Relaxed structures: amorphous Sb30Ge20In20S30

A learned potential made each cell by melting and quenching, and DFT then relaxed it at 0 K.

A cell of the glass, with its volume free (20 Ge, 20 In, 30 S and 30 Sb atoms), relaxed in r2SCAN+rVV10:
100
Lattice="13.9059 0 0 0 13.9059 0 0 0 13.9059" pbc="T T T"
Sb 13.405 4.923 0.266
Sb 4.259 9.585 0.272
S 12.449 0.443 0.393
Sb 2.317 5.7 0.707
Ge 7.794 8.675 1.015
Sb 3.691 13.443 1.044
Sb 7.715 4.977 1.075
Sb 9.733 6.934 1.287
Sb 8.244 12.933 1.31
Sb 0.597 10.674 1.401
In 8.629 2.251 1.601
In 12.392 8.672 1.582
Ge 4.838 1.876 1.722
Sb 2.493 3.068 2.054
In 13.046 1.331 2.697
Sb 5.946 11.73 2.656
Sb 4.152 8.28 2.903
S 10.388 9.924 2.887
In 5.206 5.381 3.039
Sb 10.427 12.526 3.174
S 10.506 1.546 3.322
Ge 13.129 6.75 3.472
Sb 6.822 9.111 3.529
Sb 6.519 2.308 3.691
S 0.196 13.135 3.763
S 1.079 5.567 3.909
In 2.768 10.794 3.951
S 11.59 5.159 4.078
In 2.822 13.861 4.242
In 0.156 3.255 4.475
Ge 9.289 5.879 4.548
Sb 6.064 13.568 4.837
S 13.211 8.565 4.942
Ge 8.589 12.617 5.213
Ge 4.232 3.617 5.429
In 10.691 9.398 5.365
Ge 12.562 13.503 5.524
S 2.324 2.2 5.75
S 6.101 6.37 5.704
In 10.425 1.986 5.804
S 8.815 3.918 5.859
Sb 2.884 8.641 6.259
S 12.267 11.283 6.31
Sb 8.122 10.211 6.401
S 10.046 7.087 6.495
In 5.022 11.142 6.483
S 12.598 2.888 6.648
Ge 3.985 6.024 6.573
In 11.806 5.274 6.84
S 9.45 13.856 6.916
Ge 0.302 8.266 6.998
S 0.279 6.035 7.327
S 5.331 2.912 7.361
Ge 1.36 11.945 7.382
S 0.047 13.882 7.507
Ge 7.021 6.907 7.956
S 3.336 13.113 8.056
In 3.277 1.811 8.298
In 11.065 12.17 8.323
In 7.928 4.282 8.368
S 9.1 10.528 8.703
Ge 3.755 8.589 8.846
S 6.552 13.558 8.833
S 4.777 6.488 8.894
S 5.544 10.013 8.959
S 9.469 2.273 9.054
S 1.276 3.167 9.071
Sb 12.793 9.198 9.107
S 11.246 5.197 9.401
Ge 0.79 10.995 9.721
In 13.462 1.261 9.864
In 13.441 6.51 9.935
Ge 6.665 1.743 10.036
In 4.608 12.246 10.123
Ge 11.282 3.004 10.163
In 8.297 12.537 10.32
In 7.301 8.377 10.611
S 4.305 1.46 10.733
Ge 1.245 4.675 10.803
Sb 10.925 13.302 10.94
Sb 2.79 9.807 11.06
Sb 0.949 13.059 11.465
S 7.462 0.627 12.013
Sb 3.527 5.388 11.998
Sb 8.27 4.792 12.11
S 7.293 10.905 12.057
S 0.051 3.416 12.279
Sb 9.725 7.284 12.336
Sb 11.253 10.848 12.361
Ge 3.818 2.809 12.506
Sb 10.613 3.35 12.739
Sb 12.661 7.323 12.737
In 5.412 12.955 12.687
Ge 9.591 0.859 13.239
Sb 5.934 7.483 13.29
Sb 1.62 8.635 13.456
Ge 13.209 12.323 13.543
Sb 1.871 1.41 13.657
S 5.712 2.801 13.744
Ge 8.828 10.731 13.788

A cell of the glass, with its volume free (20 Ge, 20 In, 30 S and 30 Sb atoms), relaxed in r2SCAN+rVV10:
100
Lattice="13.7647 0 0 0 13.7647 0 0 0 13.7647" pbc="T T T"
S 11.656 13.555 0.034
Ge 7.902 10.149 0.114
Ge 1.029 8.475 0.353
S 10.742 8.771 0.784
Sb 13.721 12.409 0.803
In 8.609 7.247 0.886
S 8.335 12.266 0.872
Sb 5.033 13.254 0.861
Sb 2.895 3.95 1.207
Sb 2.898 10.214 1.171
In 12.874 3.426 1.355
Sb 4.801 8.135 1.653
Sb 6.496 1.764 1.88
S 10.26 2.545 2.005
Sb 0.243 7.197 2.542
In 10.222 13.185 2.524
Ge 2.91 6.313 2.55
Sb 6.86 5.816 2.729
Ge 11.755 8.905 2.787
Sb 2.873 0.237 2.947
Ge 4.267 2.588 3.158
Ge 8.904 4.039 3.253
S 10.716 5.459 3.318
Sb 12.586 11.485 3.345
In 5.667 11.151 3.377
Sb 0.074 0.858 3.629
Sb 0.565 3.714 3.885
Sb 1.891 9.842 3.871
Sb 7.734 0.179 3.999
S 7.921 9.894 4.031
Ge 10.196 7.523 4.31
Ge 5.328 4.362 4.619
Ge 7.355 7.679 4.759
Sb 4.41 8.452 5.071
Sb 3.281 12.194 5.143
Ge 8.29 2.53 5.164
Sb 3.166 5.845 5.223
In 12.104 4.578 5.47
In 0.624 7.531 5.796
S 11.631 0.922 5.886
S 11.133 10.784 5.961
S 11.685 7.106 6.101
Sb 4.857 1.044 6.161
Sb 0.907 13.494 6.211
Ge 10.395 2.761 6.372
In 8.529 10.543 6.389
Sb 6.444 3.349 6.922
Sb 2.328 2.099 7.034
S 8.394 12.968 7.025
In 8.325 6.376 7.126
Ge 3.528 9.874 7.348
In 10.868 12.876 7.443
S 5.882 10.47 7.616
S 0.413 9.428 7.802
In 11.545 9.22 7.984
S 8.985 8.838 8.148
S 13.264 2.795 8.17
In 4.034 5.517 8.265
S 0.941 5.897 8.306
In 5.631 13.022 8.331
S 9.863 2.892 8.582
In 0.479 11.775 8.953
S 3.058 12.238 9.006
S 6.553 6.522 9.108
S 3.506 8.217 9.07
In 7.672 1.392 9.166
Sb 10.506 5.391 9.208
Ge 12.075 1.224 9.411
S 11.645 11.438 9.468
Ge 2.261 1.307 9.615
Ge 0.21 4.279 9.674
In 5.969 8.884 9.722
In 0.917 7.887 9.977
S 11.915 7.774 10.133
Ge 8.305 11.689 10.065
S 0.359 0.188 10.371
Sb 4.599 1 10.902
S 1.84 3.272 10.868
Sb 4.755 3.832 10.906
S 9.133 13.707 10.932
S 7.24 3.247 11.038
In 8.306 5.53 11
Ge 12.104 4.621 11.218
S 1.153 10.381 11.22
S 11.555 2.393 11.525
In 11.421 9.79 11.628
In 3.271 11.776 11.559
S 9.012 10.135 11.753
Sb 5.951 10.838 11.797
S 7.295 7.414 12.352
Sb 1.509 6.458 12.483
Sb 4.792 7.075 12.713
In 7.269 13.716 12.654
Ge 13.499 10.253 13.049
Sb 2.821 0.435 13.074
Ge 13.171 1.467 13.083
S 9.384 4.882 13.433
Sb 12.611 5.888 13.55
Ge 9.087 2.652 13.671
Sb 5.349 4.447 13.7

A cell of the glass, with its volume free (20 Ge, 20 In, 30 S and 30 Sb atoms), relaxed in r2SCAN+rVV10:
100
Lattice="13.8192 0 0 0 13.8192 0 0 0 13.8192" pbc="T T T"
S 1.025 6.517 0.038
Sb 4.969 7.558 0.108
In 12.295 7.737 0.066
S 2.89 3.048 0.257
Ge 2.403 8.272 0.344
Ge 7.004 5.659 0.579
Sb 1.039 12.269 0.592
S 8.116 13.439 0.63
In 5.662 0.05 1.315
Ge 5.573 9.831 1.397
Sb 10.941 11.569 1.397
Ge 9.338 1.299 1.507
Sb 11.826 0.426 2.034
Sb 13.342 10.035 1.95
S 6.243 2.454 2.19
Ge 8.716 8.223 2.311
Sb 10.939 4.52 2.542
S 2.196 8.754 2.507
In 1.059 5.657 2.611
Ge 8.409 5.779 2.591
S 12.374 6.624 2.602
S 3.671 5.718 2.804
In 3.987 3.263 2.872
Sb 3.682 11.036 2.9
Sb 13.632 3.04 3.033
S 6.96 9.427 3.122
S 2.816 1.069 3.212
S 5.783 12.616 3.503
S 10.058 9.196 3.802
In 8.641 11.764 3.778
In 0.507 13.062 3.817
Sb 8.635 2.141 3.897
Ge 13.354 9.59 4.658
Sb 10.829 0.589 4.858
In 11.696 7.556 4.93
Sb 7.687 5.077 5.085
S 1.189 6.552 5.185
Ge 3.707 0.816 5.332
S 4.768 3.538 5.421
In 6.605 0.32 5.536
In 3.599 5.722 5.453
In 4.005 9.811 5.469
S 12.516 11.458 5.553
Sb 12.585 2.776 5.738
Sb 10.592 5.033 5.712
Ge 1.49 8.752 5.917
Sb 7.611 7.811 6.025
S 2.503 12.615 5.981
S 5.09 7.623 6.341
S 2.147 2.062 6.606
S 8.992 11.074 6.603
S 5.501 11.423 6.825
Ge 0.692 0.205 6.914
In 8.978 13.657 7.367
In 13.658 5.485 7.598
In 11.385 10.626 7.633
S 0.342 8.268 7.851
Ge 7.246 10.377 8.044
In 4.048 3.037 8.136
S 2.686 5.261 8.088
S 5.358 0.781 8.225
S 5.985 4.82 8.418
In 3.676 12.541 8.388
Ge 10.094 5.289 8.469
Sb 8.114 7.1 8.774
S 11.155 13.022 8.795
Sb 12.304 1.526 8.918
Ge 0.474 10.439 8.907
Sb 9.596 2.578 9.029
Ge 4.433 6.553 9.023
S 2.864 10.077 9.122
S 1.301 13.372 9.113
S 7.653 12.395 9.408
Sb 10.319 8.873 9.658
Sb 11.665 6.413 10.283
Ge 6.306 0.248 10.398
S 3.938 2.375 10.697
In 1.038 6.881 10.767
In 6.499 4.468 10.903
Sb 0.375 3.818 11.046
S 4.336 12.65 10.96
In 9.677 11.824 11.148
Ge 3.753 10.419 11.213
In 1.514 1.002 11.259
Sb 13.455 9.617 11.427
Sb 9.479 1.122 11.529
S 4.096 5.792 11.533
Sb 5.928 8.823 11.49
Ge 12.207 1.099 11.72
Ge 2.888 3.935 11.988
Sb 8.375 6.596 12.345
Sb 12.478 12.275 12.696
Ge 1.822 10.263 12.777
Sb 6.998 10.906 13.158
Sb 10.879 4.902 13.383
Ge 9.098 2.878 13.472
Sb 13.015 2.936 13.516
In 3.255 0.404 13.572
Sb 6.422 3.204 13.557
Sb 9.265 9.098 13.593

A cell of the glass, with its volume free (20 Ge, 20 In, 30 S and 30 Sb atoms), relaxed in r2SCAN+rVV10:
100
Lattice="13.8501 0 0 0 13.8501 0 0 0 13.8501" pbc="T T T"
S 12.501 4.274 0.348
Sb 8.217 11.569 0.346
Ge 3.805 12.181 0.305
S 4.953 6.102 0.908
S 8.932 7.485 1.03
S 4.069 0.437 1.16
In 0.448 6.091 1.18
Sb 11.386 12.975 1.326
In 6.53 8.089 1.548
Sb 9.312 2.254 1.57
S 1.888 3.935 1.645
Sb 2.147 8.659 1.818
Sb 13.719 0.73 1.882
Ge 11.954 2.773 1.944
In 6.627 0.39 2.199
Ge 1.036 11.193 2.302
Sb 12.153 10.39 2.359
Sb 3.91 10.877 2.644
S 6.174 3.186 2.717
In 4.008 4.372 2.791
Sb 6.958 10.639 2.782
S 11.033 6.725 3.48
In 2.934 13.728 3.456
Ge 13.041 5.644 3.595
Sb 9.633 10.205 3.911
S 7.594 6.683 4.009
S 12.5 3.493 4.102
Sb 9.628 13.086 4.379
Sb 9.288 2.917 4.575
S 4.065 6.204 4.633
S 3.071 2.746 4.742
In 1.813 8.264 4.651
S 0.523 11.378 4.654
S 5.34 13.804 4.675
Ge 9.575 5.637 4.808
Ge 0.514 0.015 4.95
Ge 6.631 3.152 4.964
Ge 6.134 5.562 5.401
S 0.298 6.311 5.59
S 5.583 9.637 5.762
Ge 2.554 11.538 5.928
Ge 4.805 1.781 6.029
In 7.925 8.491 6.092
In 2.224 4.69 6.178
Sb 11.819 13.129 6.299
Sb 11.737 10.321 6.772
In 5.427 12.061 6.779
Sb 8.185 13.073 6.904
S 2.05 9.328 7.009
S 0.498 3.018 7.052
S 1.529 13.351 7.122
Sb 10.308 6.757 7.151
In 12.084 4.333 7.386
S 6.412 6.598 7.36
Sb 9.616 2.848 7.545
In 4.378 8.215 7.539
Sb 9.049 10.559 7.772
S 3.115 5.73 8.334
In 3.949 0.345 8.352
In 10.449 0.304 8.681
S 6.031 3.265 8.656
Sb 9.028 5.124 9.221
Ge 0.827 3.23 9.294
In 0.202 13.363 9.467
Ge 7.36 1.662 9.59
Sb 12.646 10.821 9.567
S 12.906 1.803 9.728
Ge 1.118 5.776 9.823
S 4.917 8.932 9.833
Sb 1.525 9.698 9.78
S 2.678 2.087 9.913
Sb 11.665 7.941 10.069
Sb 5.837 11.466 10.186
Sb 11.718 4.992 10.266
Ge 8.591 10.951 10.344
In 4.423 4.084 10.362
Sb 2.649 12.277 10.491
S 5.734 0.298 10.642
Sb 8.928 8.356 10.958
S 5.997 5.983 11.361
Sb 9.788 13.163 11.375
S 8.47 2.811 11.519
S 2.436 5.229 11.738
In 4.021 7.586 11.922
In 11.454 2.221 12.261
Sb 12.274 12.013 12.481
Sb 13.146 7.702 12.674
Sb 1.81 9.259 12.715
S 5.007 2.949 12.751
In 7.236 0.817 12.94
Ge 5.823 11.311 12.893
Sb 0.561 0.923 12.97
Ge 1.595 12.212 12.988
In 10.578 5.973 13.104
S 5.857 9.046 13.072
In 2.46 2.971 13.195
Ge 6.21 4.83 13.307
Ge 8.632 4.093 13.496
Ge 9.308 9.183 13.453
Ge 11.704 9.68 13.673

A cell of the glass, with its volume free (20 Ge, 20 In, 30 S and 30 Sb atoms), relaxed in r2SCAN+rVV10:
100
Lattice="13.8696 0 0 0 13.8696 0 0 0 13.8696" pbc="T T T"
Ge 5.93 0.007 0.295
Sb 9.604 1.331 0.289
Sb 11.206 4.593 0.268
Sb 12.971 9.845 0.28
S 1.204 5.482 0.383
In 5.478 10.239 0.439
In 12.885 6.936 0.569
In 2.422 10.322 0.724
S 3.712 13.758 0.692
Sb 7.993 8.084 1.175
Ge 8.907 5.547 1.292
Sb 9.076 12.547 1.327
Sb 6.581 4.048 1.543
Sb 0.204 0.263 1.586
S 3.797 7.191 1.832
Ge 11.191 11.038 1.866
Ge 5.925 6.563 2.248
S 6.537 0.425 2.443
Ge 11.705 3.492 2.694
In 2.118 5.132 2.81
S 4.061 3.336 3.044
Sb 9.859 1.679 3.318
Sb 0.255 2.602 3.313
Sb 1.671 9.225 3.334
In 4.234 0.752 3.39
Sb 12.297 12.886 3.412
In 6.564 10.756 3.484
Sb 12.841 7.252 3.555
S 9.06 5.766 3.652
Sb 9.663 9.866 3.729
Ge 8.022 3.634 3.825
S 2.456 13.035 3.939
Ge 11.218 5.304 4.247
S 5.81 6.22 4.516
Ge 3.987 9.908 4.547
Sb 0.068 10.972 4.933
Ge 11.861 9.204 5.06
Sb 1.058 6.366 5.28
In 4.836 3.751 5.422
Sb 9.529 12.3 5.409
S 7.049 12.294 5.708
Ge 5.029 7.942 5.799
S 4.528 1.22 5.968
Sb 13.569 1.665 6.007
S 7.307 3.456 6.002
Sb 10.69 2.002 6.123
S 7.074 9.034 6.132
In 2.572 12.979 6.454
Ge 8.632 7.147 6.635
Ge 13.487 4.361 6.676
S 3.359 10.497 6.713
Sb 10.847 4.867 6.825
S 3.208 4.783 6.942
In 1.186 8.867 7.022
In 6.725 0.646 7.087
Sb 11.118 8.157 7.402
In 10.175 10.836 7.764
In 6.461 10.667 8.051
Sb 9.376 0.586 8.187
In 4.586 6.829 8.252
S 12.375 12.073 8.269
S 5.065 12.84 8.46
In 8.548 3.677 8.611
In 1.626 0.43 8.705
In 2.393 3.118 8.733
S 7.922 6.724 8.815
S 0.045 4.496 8.928
Ge 13.715 10.37 8.87
S 2.143 7.5 9.036
S 5.911 2.725 9.372
S 8.416 11.152 9.504
S 5.377 8.952 9.632
Sb 12.851 0.702 9.827
S 1.581 11.414 9.911
Ge 11.981 3.406 9.963
Ge 5.145 4.87 10.181
In 3.065 9.462 10.426
Sb 9.26 8.031 10.471
S 12.72 9.171 10.547
Ge 4.883 13.373 10.617
S 3.047 4.41 10.877
S 2.983 0.62 11.002
Ge 6.665 1.219 11.021
In 0.264 6.63 11.105
Sb 9.365 0.962 11.21
S 10.651 6.19 11.341
In 9.164 4.09 11.436
S 4.397 11.526 11.883
Sb 11.261 10.611 11.991
Sb 13.558 2.703 12.087
Sb 13.166 12.852 12.09
Sb 6.596 5.204 12.422
Sb 6.915 8.066 12.352
S 2.326 8.411 12.666
Sb 7.523 11.962 12.902
Ge 2.444 12.546 12.889
S 6.003 2.062 12.991
In 2.959 2.666 13.172
Ge 3.304 6.369 13.437
Ge 12.219 0.971 13.644

A cell of the glass, with its volume free (20 Ge, 20 In, 30 S and 30 Sb atoms), relaxed in r2SCAN+rVV10:
100
Lattice="13.8176 0 0 0 13.8176 0 0 0 13.8176" pbc="T T T"
Ge 9.881 4.773 0.006
Sb 6.589 1.034 0.233
Ge 2.319 2.408 0.212
Ge 5.38 9.59 0.197
Ge 3.08 10.394 0.297
Ge 3.647 4.428 0.628
Sb 13.507 2.672 0.822
Sb 7.564 6.179 0.814
Sb 12.883 8.779 0.859
Sb 6.832 11.578 1.259
Sb 3.693 0.485 1.422
Sb 10.313 2.541 1.521
Ge 5.273 7.573 1.57
Sb 2.616 6.697 1.672
In 10.557 13.109 1.843
Sb 7.551 2.694 2.236
Sb 13.344 5.241 2.228
Sb 9.364 7.907 2.536
S 2.675 10.803 2.478
Sb 13.694 11.171 2.717
In 4.771 3.952 3.034
Ge 1.398 13.556 3.005
Ge 10.966 4.483 3.304
S 11.071 10.808 3.314
Sb 7.598 9.906 3.527
S 0.389 1.703 3.744
S 5.556 8.488 3.663
S 2.497 4.612 4.246
In 2.656 8.761 4.152
In 7.738 0.016 4.253
S 10.602 0.439 4.376
In 8.866 5.847 4.416
In 12.045 8.061 4.582
S 4.866 1.93 4.745
S 6.303 5.223 4.778
S 0.301 9.983 4.816
Ge 4.593 12.149 5.101
S 2.489 13.312 5.084
In 2.378 2.342 5.319
S 11.984 4.085 5.394
In 10.781 11.973 5.592
S 8.187 2.392 5.74
In 12.472 1.545 5.777
In 3.032 6.413 5.964
S 3.601 10.245 6.08
Ge 6.116 3.319 6.202
In 5.776 7.501 6.496
S 10.651 9.534 6.548
S 0.522 7.226 6.553
S 12.953 12.885 6.624
Ge 10.141 4.937 6.671
In 7.899 9.645 6.7
S 8.407 12.28 6.672
In 1.407 11.536 6.758
S 0.943 1.938 7.3
Ge 4.741 12.689 7.623
S 3.002 4.862 8.045
S 7.43 5.797 7.972
S 11.37 1.895 8.127
Sb 9.102 2.889 8.064
Ge 13.427 5.714 8.072
S 11.22 6.265 8.226
Ge 1.616 8.294 8.453
S 0.103 10.102 8.476
S 5.638 10.749 8.526
S 5.837 0.594 8.645
S 2.745 12.694 8.683
Ge 1.104 3.726 8.776
In 5.451 4.082 8.872
Ge 10.929 9.625 8.882
Sb 8.672 13.248 9.137
In 12.682 13.658 9.159
S 8.578 9.183 9.276
S 10.771 11.882 9.61
S 0.302 6.967 9.983
In 7.911 6.104 10.436
In 3.723 10.455 10.354
Sb 7.35 10.974 10.482
Ge 4.652 0.928 10.634
Sb 4.858 6.488 10.936
In 11.534 7.797 11.038
In 0.829 10.423 11.003
Sb 1.968 2.303 11.347
Sb 9.264 3.605 11.423
Sb 1.037 13.346 11.441
Sb 6.367 2.867 11.634
Ge 5.816 8.891 11.716
S 4.923 12.666 11.724
Sb 11.507 0.963 11.771
In 2.049 5.535 11.784
Sb 13.007 3.485 11.896
Sb 8.836 0.129 12.377
Sb 8.403 8.033 12.542
Sb 12.139 10.563 12.593
Ge 5.552 5 12.989
Sb 9.003 11.11 13.198
Ge 3.052 12.73 13.157
Sb 1.569 8.344 13.283
Sb 12.331 6.033 13.502
Sb 13.043 13.299 13.745
